Relaxed structures from a DFT study of these cases:
- bis(ethylcyclopentadienyl)ruthenium adsorbed on a full inhibitor layer of trimethoxy(propyl)silane (bound by Si(nPr)(OMe)3 + H* → SiC5H13O2* + CH4O; 2.3 per nm²) on hydroxylated monoclinic ZrO2(-111), with 4.5 bridging OH per nm²
- the reaction O-H* + Ru(EtCp)2 → O-Ru(EtCp)* + EtCpH (Ru(EtCp)2 = bis(ethylcyclopentadienyl)ruthenium) at a full inhibitor layer of trimethoxy(propyl)silane (bound by Si(nPr)(OMe)3 + H* → SiC5H13O2* + CH4O; 2.3 per nm²) on hydroxylated monoclinic ZrO2(-111), with 4.5 bridging OH per nm²
- the reaction [C5H13O2Si]* + Ru(EtCp)2 → EtCp* + [C5H13O2Si]Ru(EtCp)* (Ru(EtCp)2 = bis(ethylcyclopentadienyl)ruthenium) at a full inhibitor layer of trimethoxy(propyl)silane (bound by Si(nPr)(OMe)3 + H* → SiC5H13O2* + CH4O; 2.3 per nm²) on hydroxylated monoclinic ZrO2(-111), with 4.5 bridging OH per nm²
- bis(ethylcyclopentadienyl)ruthenium adsorbed on a full inhibitor layer of trimethoxy(propyl)silane (bound by Si(nPr)(OMe)3 + H* → SiC5H13O2* + CH4O; 2.3 per nm²), less one molecule per cell, on hydroxylated monoclinic ZrO2(-111), with 4.5 bridging OH per nm²
- the reaction O-H* + Ru(EtCp)2 → O-Ru(EtCp)* + EtCpH (Ru(EtCp)2 = bis(ethylcyclopentadienyl)ruthenium) at a full inhibitor layer of trimethoxy(propyl)silane (bound by Si(nPr)(OMe)3 + H* → SiC5H13O2* + CH4O; 2.3 per nm²), less one molecule per cell, on hydroxylated monoclinic ZrO2(-111), with 4.5 bridging OH per nm²
- the reaction O-[C5H13O2Si]* + Ru(EtCp)2 → O-Ru(EtCp)* + [C5H13O2Si]EtCp* (Ru(EtCp)2 = bis(ethylcyclopentadienyl)ruthenium) at a full inhibitor layer of trimethoxy(propyl)silane (bound by Si(nPr)(OMe)3 + H* → SiC5H13O2* + CH4O; 2.3 per nm²), less one molecule per cell, on hydroxylated monoclinic ZrO2(-111), with 4.5 bridging OH per nm²

They can include metastable forms and reference structures, such as a clean host or a free molecule. Learned potentials proposed many of the starting structures, and made any amorphous part.

A slab (C29H66O84RuSi3Zr36), relaxed in r2SCAN+rVV10 with the first 45 atoms held:
219
Lattice="11.9703 0 0 -4.9808 11.1149 0 0 0 35" pbc="T T F"
H 0.136 2.003 6.001
H 6.455 5.707 6.001
H 0.808 9.414 6
H 7.439 2.711 6.131
H 1.79 6.416 6.131
H -3.862 10.115 6.135
O -0.314 2.757 6.399
O 6.005 6.461 6.4
O 0.357 10.167 6.4
O 7.946 3.331 6.665
O 2.297 7.037 6.664
O -3.355 10.739 6.665
O 10.665 0.424 7.316
O 5.014 4.129 7.315
O -0.636 7.834 7.316
O 4.149 0.677 7.63
O 8.146 0.699 7.563
Zr 9.684 2.355 7.648
O -1.501 4.382 7.631
O 2.496 4.404 7.561
Zr 4.033 6.059 7.648
O -3.155 8.109 7.562
O 4.819 8.087 7.63
Zr -1.617 9.764 7.648
Zr 3.741 2.632 8.046
Zr -1.91 6.337 8.046
Zr 4.411 10.042 8.046
Zr 6.226 0.108 8.101
Zr 0.575 3.813 8.1
Zr 6.894 7.518 8.101
O 1.751 2.014 8.175
O 8.07 5.719 8.178
O 2.42 9.424 8.178
Zr 0.501 0.4 8.405
Zr 6.821 4.106 8.405
Zr 1.17 7.811 8.405
O 5.89 2.14 8.743
O 0.24 5.845 8.743
O 6.559 9.55 8.743
O -0.659 2.231 9.026
O 5.661 5.936 9.027
O 0.01 9.641 9.027
O 8.57 3.07 9.241
O 2.919 6.775 9.241
O -2.731 10.48 9.241
O 3.789 2.988 9.99
O -1.862 6.693 9.989
O 4.458 10.398 9.989
O 6.672 0.175 10.318
O 1.022 3.879 10.317
O 7.342 7.585 10.317
O 0.251 0.317 10.539
O 6.571 4.022 10.54
O 0.919 7.727 10.539
Zr 5.546 2.035 10.863
Zr -0.104 5.74 10.862
Zr 6.215 9.445 10.862
O 4.252 0.467 11.104
O -1.399 4.172 11.103
O 4.922 7.877 11.104
Zr -0.265 2.323 11.154
Zr 6.055 6.028 11.156
Zr 0.404 9.733 11.156
Zr 8.618 3.541 11.268
Zr 2.968 7.244 11.268
Zr -2.682 10.948 11.268
O 9.73 1.738 11.383
O 4.081 5.44 11.382
O -1.57 9.146 11.382
Zr 8.446 0.153 11.581
Zr 2.796 3.857 11.581
Zr -2.854 7.562 11.581
O 1.798 1.854 11.907
O 8.116 5.562 11.908
O 2.466 9.264 11.907
O 7.291 1.981 12.08
O 1.642 5.684 12.076
O -4.01 9.39 12.077
O 4.59 2.995 12.449
O -1.062 6.7 12.446
O 5.257 10.407 12.444
O -0.268 2.664 13.191
O 6.049 6.365 13.195
O 0.396 10.073 13.193
O 8.906 3.598 13.482
O 3.261 7.296 13.484
O -2.392 11.001 13.486
O 8.128 0.048 13.676
O 2.482 3.755 13.678
O -3.167 7.461 13.679
Zr 1.487 1.745 14.054
Zr 7.807 5.452 14.057
Zr 2.156 9.154 14.053
Zr 7.648 2.028 14.313
Zr 1.997 5.732 14.309
Zr -3.656 9.438 14.313
O 0.256 0.161 14.534
O 5.673 1.481 14.495
Zr 4.535 3.273 14.47
O 6.578 3.864 14.543
O 0.022 5.185 14.485
Zr -1.114 6.977 14.467
O 0.928 7.567 14.528
O 6.34 8.893 14.483
Zr 5.199 10.685 14.464
Zr -1.277 3.612 14.723
Zr 5.046 7.32 14.73
Zr -0.606 11.025 14.731
O 9.731 1.658 14.994
O 4.087 5.358 15.014
O -1.561 9.063 15.017
O 3.275 1.733 15.11
O -2.374 5.436 15.114
O 3.944 9.141 15.111
O 0.527 2.769 15.694
O 6.848 6.476 15.692
O 1.193 10.172 15.687
H 1.077 3.48 16.082
H 7.394 7.177 16.101
H 1.747 10.874 16.085
O 7.717 1.401 16.302
O 2.059 5.114 16.295
O -3.591 8.821 16.297
O 10.236 0.111 16.723
O -1.053 7.53 16.733
O 9.916 3.161 16.774
O 4.576 3.815 16.752
Si 3.604 5.249 16.842
O 4.267 6.871 16.782
Si -2.044 8.957 16.837
O -1.412 10.589 16.779
Si 9.257 1.537 16.85
H 6.141 2.62 17.346
H 0.495 6.308 17.309
H 6.85 10.059 17.303
H -1.673 5.054 17.421
H 4.055 1.33 17.501
H 4.83 8.72 17.451
H 0.078 0.687 17.556
H 6.378 4.352 17.636
C 6.349 10.976 17.615
C 5.646 3.537 17.663
C -0.07 7.154 17.702
C 3.54 0.433 17.842
C -1.764 4.057 17.849
C 4.402 7.805 17.857
H 0.62 7.987 17.871
H 2.508 0.701 18.079
H 6.526 0.268 18.204
H -0.827 3.77 18.335
H 3.425 8.043 18.279
H -2.814 6.736 18.446
H 1.654 3.781 18.497
H 9.399 4.061 18.581
H -0.543 6.875 18.647
H 5.054 7.402 18.634
H 5.984 10.876 18.636
H 4.035 0.034 18.725
C 9.008 1.484 18.732
H 5.263 3.418 18.679
C 3.259 5.207 18.713
H 7.769 7.737 18.737
C -2.357 8.846 18.712
H 3.818 10.432 18.729
H 2.622 6.073 18.934
H 8.34 2.308 19.014
H 3.149 3.068 19.047
C -3.163 7.581 19.05
H -2.919 9.724 19.051
C 6.886 0.142 19.226
C 2.509 3.949 19.162
C 8.408 0.176 19.283
H 9.949 1.694 19.252
H 4.152 5.339 19.337
H -1.428 8.862 19.296
H 1.511 10.311 19.611
H 6.458 0.95 19.828
H 8.728 0.036 20.321
H 7.046 9.645 20.306
H 0.445 1.192 20.525
C -3.118 7.19 20.524
C 2.023 4.036 20.605
H 1.308 4.855 20.726
H 8.265 6.288 20.72
H 2.777 0.786 20.807
H -2.089 6.989 20.839
H 4.266 1.744 20.894
H 1.535 3.114 20.932
H -1.511 3.424 20.877
C 6.615 10.29 21.057
H 4.304 0.014 21.23
C -0.165 0.584 21.18
H -3.504 7.99 21.161
H 2.858 4.226 21.286
C 3.711 0.923 21.354
H 9.051 2.891 21.794
C 10.045 3.336 21.884
C 5.723 9.886 22.096
C 11.055 1.062 22.303
H 9.937 4.343 22.293
H 5.363 8.883 22.268
H -1.892 9.39 22.385
C 3.43 1.207 22.823
C -1.016 2.481 22.769
H -0.017 2.926 22.795
H 2.926 2.172 22.926
C 5.387 11.047 22.858
Ru -4.435 10.705 22.984
C -2.424 9.877 23.187
H 4.382 1.3 23.362
C 2.598 0.16 23.494
H 4.732 11.077 23.716
H 10.585 2.486 23.798
H -3.528 8.179 24.141
C -3.295 9.233 24.118
C 1.745 0.369 24.623
C -3.798 10.229 25.009
H 1.562 1.322 25.099
H -4.48 10.063 25.829

A slab (C29H66O84RuSi3Zr36), relaxed in r2SCAN+rVV10 with the first 45 atoms held:
219
Lattice="11.9703 0 0 -4.9808 11.1149 0 0 0 35" pbc="T T F"
H 0.136 2.003 6.001
H 6.455 5.707 6.001
H 0.808 9.414 6
H 7.439 2.711 6.131
H 1.79 6.416 6.131
H -3.862 10.115 6.135
O -0.314 2.757 6.399
O 6.005 6.461 6.4
O 0.357 10.167 6.4
O 7.946 3.331 6.665
O 2.297 7.037 6.664
O -3.355 10.739 6.665
O 10.665 0.424 7.316
O 5.014 4.129 7.315
O -0.636 7.834 7.316
O 4.149 0.677 7.63
O 8.146 0.699 7.563
Zr 9.684 2.355 7.648
O -1.501 4.382 7.631
O 2.496 4.404 7.561
Zr 4.033 6.059 7.648
O -3.155 8.109 7.562
O 4.819 8.087 7.63
Zr -1.617 9.764 7.648
Zr 3.741 2.632 8.046
Zr -1.91 6.337 8.046
Zr 4.411 10.042 8.046
Zr 6.226 0.108 8.101
Zr 0.575 3.813 8.1
Zr 6.894 7.518 8.101
O 1.751 2.014 8.175
O 8.07 5.719 8.178
O 2.42 9.424 8.178
Zr 0.501 0.4 8.405
Zr 6.821 4.106 8.405
Zr 1.17 7.811 8.405
O 5.89 2.14 8.743
O 0.24 5.845 8.743
O 6.559 9.55 8.743
O -0.659 2.231 9.026
O 5.661 5.936 9.027
O 0.01 9.641 9.027
O 8.57 3.07 9.241
O 2.919 6.775 9.241
O -2.731 10.48 9.241
O 3.789 2.987 9.99
O -1.862 6.693 9.989
O 4.459 10.397 9.988
O 6.672 0.175 10.317
O 1.023 3.879 10.317
O 7.342 7.584 10.317
O 0.251 0.317 10.539
O 6.571 4.023 10.539
O 0.919 7.726 10.539
Zr 5.546 2.035 10.862
Zr -0.104 5.74 10.862
Zr 6.217 9.444 10.862
O 4.252 0.467 11.105
O -1.398 4.172 11.102
O 4.922 7.877 11.105
Zr -0.265 2.323 11.155
Zr 6.055 6.028 11.157
Zr 0.404 9.732 11.155
Zr 8.619 3.542 11.267
Zr 2.968 7.244 11.268
Zr -2.682 10.948 11.269
O 9.731 1.737 11.383
O 4.081 5.441 11.383
O -1.57 9.146 11.382
Zr 8.446 0.152 11.578
Zr 2.797 3.857 11.581
Zr -2.855 7.561 11.583
O 1.798 1.854 11.909
O 8.116 5.562 11.908
O 2.466 9.264 11.906
O 7.292 1.982 12.076
O 1.642 5.684 12.076
O -4.009 9.389 12.078
O 4.59 2.997 12.448
O -1.063 6.699 12.446
O 5.258 10.406 12.442
O -0.268 2.665 13.193
O 6.049 6.365 13.196
O 0.397 10.071 13.192
O 8.908 3.599 13.482
O 3.262 7.296 13.484
O -2.392 11.001 13.488
O 8.128 0.047 13.672
O 2.483 3.754 13.679
O -3.168 7.458 13.681
Zr 1.489 1.745 14.055
Zr 7.808 5.451 14.058
Zr 2.156 9.155 14.053
Zr 7.647 2.028 14.304
Zr 1.997 5.733 14.308
Zr -3.655 9.437 14.317
O 0.255 0.162 14.536
O 5.671 1.481 14.482
Zr 4.535 3.272 14.469
O 6.578 3.864 14.54
O 0.022 5.184 14.482
Zr -1.115 6.974 14.467
O 0.928 7.567 14.528
O 6.342 8.893 14.484
Zr 5.2 10.684 14.461
Zr -1.276 3.61 14.73
Zr 5.046 7.321 14.731
Zr -0.603 11.023 14.73
O 9.731 1.657 14.993
O 4.089 5.359 15.016
O -1.563 9.06 15.013
O 3.276 1.731 15.115
O -2.373 5.432 15.121
O 3.945 9.142 15.107
O 0.529 2.771 15.694
O 6.847 6.474 15.693
O 1.197 10.179 15.689
H 1.08 3.482 16.082
H 7.393 7.175 16.105
H 1.744 10.889 16.083
O 7.709 1.395 16.284
O 2.06 5.116 16.292
O -3.587 8.826 16.303
O 10.227 0.103 16.727
O -1.046 7.525 16.725
Si 9.248 1.527 16.842
O 9.92 3.14 16.788
O 4.579 3.818 16.751
Si 3.605 5.253 16.839
O 4.26 6.879 16.782
Si -2.036 8.95 16.837
O -1.388 10.574 16.782
H 0.499 6.297 17.298
H 0.134 0.682 17.399
H 6.129 2.607 17.353
H 6.813 10.051 17.383
H 4.099 1.316 17.475
H -1.628 5.011 17.476
H 4.792 8.74 17.458
H 6.381 4.336 17.647
C 6.371 11.025 17.596
C 5.641 3.529 17.669
C -0.072 7.135 17.698
C 3.709 0.379 17.87
C -1.784 4.015 17.887
C 4.356 7.824 17.855
H 0.615 7.966 17.887
H 3.364 8.062 18.241
H 2.729 0.574 18.308
H 2.586 10.882 18.346
H -0.89 3.686 18.423
H -2.835 6.732 18.411
H 1.631 3.802 18.47
H 9.338 4.046 18.571
H -0.554 6.841 18.634
H -0.599 11.098 18.632
H 6.048 11.073 18.633
C 8.88 1.455 18.705
H 5.25 3.414 18.683
C 3.253 5.201 18.708
H 4.982 7.427 18.656
H 7.766 7.746 18.731
C -2.343 8.829 18.712
H 8.15 2.257 18.885
H 2.621 6.07 18.935
H 3.117 3.057 18.998
C -3.166 7.57 19.035
C 8.239 0.129 19.134
C 2.49 3.944 19.135
H -2.891 9.711 19.062
H 4.035 10.479 19.244
H 4.143 5.32 19.339
H -1.413 8.826 19.296
H 9.727 1.679 19.366
H 7.193 9.562 20.177
H 6.637 0.955 20.334
C 7.46 0.242 20.439
H 0.27 1.128 20.524
C -3.117 7.147 20.5
C 2.008 4.004 20.58
H 1.321 4.843 20.724
H 8.247 6.254 20.68
H 2.053 10.397 20.745
H 2.681 0.674 20.751
H 4.14 1.68 20.83
H -2.091 6.916 20.802
H 1.488 3.09 20.879
C 6.664 10.118 20.934
C 11.684 0.42 21.123
H 8.104 0.592 21.249
H -3.481 7.94 21.159
H -0.752 11.075 21.203
C 3.607 0.852 21.302
H 2.847 4.147 21.267
C 5.785 9.571 21.917
H 9.761 2.576 22.023
H 5.543 8.526 22.04
C 10.833 0.759 22.223
H -1.912 9.319 22.417
H -0.552 2.767 22.557
C 10.525 2.149 22.687
C 5.287 10.65 22.71
C 3.302 1.159 22.761
H 2.775 2.114 22.839
Ru -4.514 10.558 22.913
C -2.481 9.814 23.188
H 4.244 1.283 23.31
C 2.484 0.109 23.444
H 4.6 10.556 23.536
C 10.04 2.227 24.128
C -3.349 9.173 24.125
H -3.543 8.113 24.186
H 9.095 1.695 24.255
H 9.879 3.261 24.432
C 1.599 0.327 24.548
H 10.771 1.776 24.803
H 1.381 1.289 24.988
C -3.907 10.181 24.969
H 7.372 10.02 25.781

A slab (C29H66O84RuSi3Zr36), relaxed in r2SCAN+rVV10 with the first 45 atoms held:
219
Lattice="11.9703 0 0 -4.9808 11.1149 0 0 0 35" pbc="T T F"
H 0.136 2.003 6.001
H 6.455 5.707 6.001
H 0.808 9.414 6
H 7.439 2.711 6.131
H 1.79 6.416 6.131
H -3.862 10.115 6.135
O -0.314 2.757 6.399
O 6.005 6.461 6.4
O 0.357 10.167 6.4
O 7.946 3.331 6.665
O 2.297 7.037 6.664
O -3.355 10.739 6.665
O 10.665 0.424 7.316
O 5.014 4.129 7.315
O -0.636 7.834 7.316
O 4.149 0.677 7.63
O 8.146 0.699 7.563
Zr 9.684 2.355 7.648
O -1.501 4.382 7.631
O 2.496 4.404 7.561
Zr 4.033 6.059 7.648
O -3.155 8.109 7.562
O 4.819 8.087 7.63
Zr -1.617 9.764 7.648
Zr 3.741 2.632 8.046
Zr -1.91 6.337 8.046
Zr 4.411 10.042 8.046
Zr 6.226 0.108 8.101
Zr 0.575 3.813 8.1
Zr 6.894 7.518 8.101
O 1.751 2.014 8.175
O 8.07 5.719 8.178
O 2.42 9.424 8.178
Zr 0.501 0.4 8.405
Zr 6.821 4.106 8.405
Zr 1.17 7.811 8.405
O 5.89 2.14 8.743
O 0.24 5.845 8.743
O 6.559 9.55 8.743
O -0.659 2.231 9.026
O 5.661 5.936 9.027
O 0.01 9.641 9.027
O 8.57 3.07 9.241
O 2.919 6.775 9.241
O -2.731 10.48 9.241
O 3.789 2.988 9.989
O -1.862 6.693 9.989
O 4.458 10.398 9.988
O 6.672 0.175 10.317
O 1.022 3.879 10.317
O 7.342 7.584 10.317
O 0.251 0.317 10.539
O 6.57 4.022 10.539
O 0.919 7.726 10.539
Zr 5.546 2.035 10.862
Zr -0.104 5.74 10.862
Zr 6.216 9.445 10.862
O 4.252 0.467 11.104
O -1.398 4.172 11.102
O 4.922 7.876 11.105
Zr -0.265 2.323 11.155
Zr 6.055 6.028 11.156
Zr 0.404 9.732 11.155
Zr 8.618 3.541 11.268
Zr 2.968 7.244 11.268
Zr -2.682 10.948 11.268
O 9.731 1.738 11.383
O 4.081 5.441 11.382
O -1.57 9.146 11.382
Zr 8.446 0.153 11.579
Zr 2.796 3.857 11.582
Zr -2.855 7.561 11.582
O 1.798 1.855 11.908
O 8.116 5.561 11.908
O 2.466 9.264 11.907
O 7.292 1.982 12.077
O 1.642 5.685 12.076
O -4.009 9.389 12.077
O 4.589 2.996 12.448
O -1.063 6.699 12.447
O 5.258 10.407 12.443
O -0.268 2.665 13.193
O 6.048 6.361 13.195
O 0.398 10.071 13.192
O 8.909 3.598 13.484
O 3.261 7.296 13.485
O -2.392 11.003 13.485
O 8.128 0.048 13.673
O 2.483 3.755 13.679
O -3.169 7.457 13.679
Zr 1.488 1.745 14.054
Zr 7.808 5.45 14.059
Zr 2.156 9.154 14.054
Zr 7.648 2.028 14.308
Zr 1.996 5.733 14.309
Zr -3.656 9.438 14.312
O 0.256 0.162 14.534
O 5.672 1.48 14.485
Zr 4.535 3.271 14.47
O 6.578 3.863 14.542
O 0.021 5.185 14.483
Zr -1.116 6.976 14.468
O 0.927 7.568 14.529
O 6.34 8.892 14.48
Zr 5.2 10.684 14.462
Zr -1.276 3.612 14.729
Zr 5.047 7.321 14.729
Zr -0.604 11.022 14.728
O 9.732 1.656 14.995
O 4.089 5.357 15.018
O -1.568 9.062 15.009
O 3.276 1.729 15.113
O -2.373 5.434 15.122
O 3.945 9.142 15.109
O 0.53 2.772 15.693
O 6.848 6.475 15.691
O 1.196 10.178 15.691
H 1.079 3.481 16.086
H 7.394 7.176 16.102
H 1.746 10.886 16.085
O 7.713 1.398 16.29
O 2.058 5.128 16.295
O -3.591 8.825 16.296
O 10.239 0.106 16.729
O -1.046 7.535 16.731
Si 9.255 1.528 16.843
O 9.927 3.142 16.787
O 4.568 3.813 16.75
Si 3.606 5.256 16.838
O 4.267 6.88 16.777
Si -2.044 8.953 16.839
O -1.386 10.572 16.782
H 6.102 2.579 17.347
H 0.519 6.336 17.31
H 0.135 0.682 17.436
H 6.826 10.051 17.372
H 3.896 1.363 17.45
H -1.533 4.991 17.479
H 4.852 8.722 17.457
C 6.375 11.015 17.605
C 5.604 3.489 17.685
H 6.343 4.297 17.714
C -0.062 7.17 17.704
C 4.36 7.831 17.844
C 3.805 0.361 17.869
C -1.757 4.007 17.888
H 0.614 8.013 17.88
H 3.364 8.116 18.185
H 4.716 0.094 18.411
H -0.896 3.632 18.447
H -2.802 6.715 18.419
H 2.443 11.025 18.441
H 2.956 0.341 18.549
H 1.57 3.902 18.507
H 9.351 4.09 18.55
H -0.536 6.881 18.645
H 6.042 11.037 18.642
C 8.909 1.456 18.71
H 5.187 3.335 18.683
C 3.263 5.216 18.708
H 4.935 7.418 18.673
H 7.766 7.697 18.704
C -2.374 8.83 18.71
H 8.215 2.28 18.927
H 2.668 6.107 18.946
H 3.035 3.073 18.966
C -3.168 7.55 19.028
H -2.96 9.692 19.049
C 8.235 0.148 19.139
C 2.458 3.988 19.142
H 3.969 10.436 19.062
H 9.782 1.638 19.35
H 4.165 5.299 19.329
H -1.454 8.859 19.308
H 6.969 9.598 20.29
H 0.457 1.136 20.493
C -3.137 7.148 20.498
C 7.688 0.202 20.561
C 2.035 4.045 20.606
H 2.868 0.973 20.721
H 6.948 1.002 20.66
H 8.25 6.241 20.681
H 4.357 1.925 20.842
H 1.385 4.905 20.79
H -2.11 6.95 20.825
H 2.226 10.377 20.849
H 1.495 3.146 20.911
H 4.412 0.172 21.023
H -1.394 3.354 20.982
H -3.535 7.942 21.135
C 6.618 10.249 21.078
C -0.112 0.538 21.192
C 3.821 1.063 21.245
H 8.49 0.397 21.277
H 2.905 4.145 21.261
H 9.227 2.886 22.014
C 10.236 3.304 22.019
H -1.736 9.449 22.016
C 5.818 9.858 22.195
C 11.228 1.023 22.386
H -1.785 4.324 22.406
H 5.46 8.86 22.401
C 3.585 1.212 22.74
H 0.22 2.874 22.822
H 3.066 2.153 22.945
C -0.785 2.443 22.857
C -2.215 9.839 22.902
Ru -4.248 10.623 22.914
C 5.589 11.019 22.997
C 2.801 0.089 23.343
H 4.552 1.278 23.255
H -3.23 8.03 23.75
C -3.01 9.085 23.82
H -1.093 2.458 23.906
H 5.023 11.056 23.917
C 2.015 0.165 24.538
C -3.475 9.977 24.835
H 1.834 1.065 25.109
H -4.111 9.716 25.668

A slab (C15H48O84Si3Zr36), relaxed in r2SCAN+rVV10 with the first 45 atoms held:
186
Lattice="11.9703 0 0 -4.9808 11.1149 0 0 0 30" pbc="T T F"
H 0.136 2.003 6.001
H 6.455 5.707 6.001
H 0.808 9.414 6
H 7.439 2.711 6.131
H 1.79 6.416 6.131
H -3.862 10.115 6.135
O -0.314 2.757 6.399
O 6.005 6.461 6.4
O 0.357 10.167 6.4
O 7.946 3.331 6.665
O 2.297 7.037 6.664
O -3.355 10.739 6.665
O 10.665 0.424 7.316
O 5.014 4.129 7.315
O -0.636 7.834 7.316
O 4.149 0.677 7.63
O 8.146 0.699 7.563
Zr 9.684 2.355 7.648
O -1.501 4.382 7.631
O 2.496 4.404 7.561
Zr 4.033 6.059 7.648
O -3.155 8.109 7.562
O 4.819 8.087 7.63
Zr -1.617 9.764 7.648
Zr 3.741 2.632 8.046
Zr -1.91 6.337 8.046
Zr 4.411 10.042 8.046
Zr 6.226 0.108 8.101
Zr 0.575 3.813 8.1
Zr 6.894 7.518 8.101
O 1.751 2.014 8.175
O 8.07 5.719 8.178
O 2.42 9.424 8.178
Zr 0.501 0.4 8.405
Zr 6.821 4.106 8.405
Zr 1.17 7.811 8.405
O 5.89 2.14 8.743
O 0.24 5.845 8.743
O 6.559 9.55 8.743
O -0.659 2.231 9.026
O 5.661 5.936 9.027
O 0.01 9.641 9.027
O 8.57 3.07 9.241
O 2.919 6.775 9.241
O -2.731 10.48 9.241
O 3.788 2.987 9.99
O -1.862 6.692 9.989
O 4.458 10.397 9.989
O 6.672 0.175 10.318
O 1.022 3.879 10.318
O 7.341 7.584 10.318
O 0.25 0.317 10.539
O 6.57 4.022 10.539
O 0.919 7.727 10.54
Zr 5.545 2.035 10.862
Zr -0.105 5.74 10.862
Zr 6.215 9.445 10.862
O 4.252 0.467 11.107
O -1.398 4.172 11.106
O 4.922 7.877 11.107
Zr -0.265 2.323 11.156
Zr 6.054 6.028 11.156
Zr 0.404 9.733 11.156
Zr 8.618 3.539 11.268
Zr 2.967 7.244 11.268
Zr -2.683 10.949 11.268
O 9.73 1.737 11.383
O 4.08 5.441 11.383
O -1.57 9.146 11.383
Zr 8.446 0.152 11.581
Zr 2.796 3.857 11.582
Zr -2.854 7.562 11.582
O 1.797 1.854 11.908
O 8.116 5.56 11.908
O 2.466 9.264 11.907
O 7.291 1.98 12.076
O 1.641 5.685 12.077
O -4.009 9.39 12.076
O 4.589 2.997 12.448
O -1.062 6.701 12.447
O 5.259 10.407 12.447
O -0.271 2.66 13.194
O 6.049 6.364 13.194
O 0.397 10.068 13.194
O 8.908 3.594 13.484
O 3.258 7.299 13.485
O -2.392 11.003 13.486
O 8.129 0.047 13.676
O 2.48 3.753 13.678
O -3.17 7.458 13.678
Zr 1.487 1.745 14.056
Zr 7.807 5.449 14.056
Zr 2.156 9.155 14.055
Zr 7.646 2.027 14.308
Zr 1.996 5.733 14.309
Zr -3.655 9.438 14.309
O 0.256 0.16 14.54
O 5.67 1.48 14.483
Zr 4.533 3.272 14.469
O 6.577 3.863 14.54
O 0.02 5.184 14.483
Zr -1.117 6.976 14.468
O 0.926 7.568 14.54
O 6.339 8.891 14.48
Zr 5.201 10.683 14.467
Zr -1.276 3.611 14.729
Zr 5.045 7.319 14.729
Zr -0.605 11.022 14.73
O 9.733 1.653 15.005
O 4.086 5.357 15.008
O -1.566 9.06 15.01
O 3.275 1.73 15.116
O -2.375 5.434 15.116
O 3.945 9.141 15.114
O 0.527 2.769 15.694
O 6.848 6.474 15.69
O 1.198 10.179 15.69
H 1.076 3.478 16.086
H 7.394 7.179 16.093
H 1.747 10.887 16.086
O 7.707 1.406 16.29
O 2.058 5.119 16.292
O -3.596 8.833 16.292
O 10.233 0.115 16.75
O 4.581 3.821 16.749
O -1.077 7.522 16.746
Si 9.248 1.538 16.844
O 9.915 3.155 16.785
Si 3.602 5.249 16.842
O 4.267 6.868 16.78
Si -2.052 8.955 16.842
O -1.38 10.57 16.782
H 6.171 2.654 17.333
H 0.482 6.319 17.334
H 6.858 10.086 17.336
H -1.612 5.033 17.449
H 4.218 1.279 17.476
H 4.862 8.7 17.472
H 0.044 0.709 17.639
C 5.649 3.552 17.666
H 6.358 4.386 17.665
C -0.054 7.197 17.693
C 6.331 10.984 17.66
H 0.655 8.028 17.771
C 3.724 0.388 17.86
C 10.118 4.06 17.874
C 4.361 7.811 17.852
H 2.738 0.676 18.226
H 3.365 8.1 18.19
H 7.293 0.047 18.471
H -1.033 3.713 18.508
H 1.61 3.818 18.464
H 9.208 4.157 18.466
H 7.813 7.667 18.532
C 8.89 1.474 18.71
H 5.258 3.402 18.675
C 3.251 5.191 18.709
H -0.489 6.993 18.674
H 4.93 7.39 18.682
C -2.398 8.89 18.709
H 5.951 10.847 18.675
H -0.668 11.072 18.671
H -2.702 6.743 18.791
H 8.226 2.319 18.937
H 3.099 3.043 18.94
H 2.625 6.061 18.947
H 3.827 10.437 18.944
H -2.98 9.782 18.975
C 8.164 0.189 19.122
C 2.482 3.931 19.118
C -3.221 7.658 19.1
H 9.772 1.62 19.345
H 4.143 5.296 19.339
H -1.494 8.941 19.329
C 7.714 0.194 20.578
C 2.027 3.948 20.572
C 8.442 7.586 20.591
H 7.032 1.027 20.77
H 1.479 3.041 20.839
H 1.372 4.803 20.762
H 7.838 6.711 20.841
H 2.215 10.384 20.847
H 7.895 8.475 20.917
H 2.881 4.035 21.25
H -2.608 7.537 21.18
H 8.566 0.308 21.252
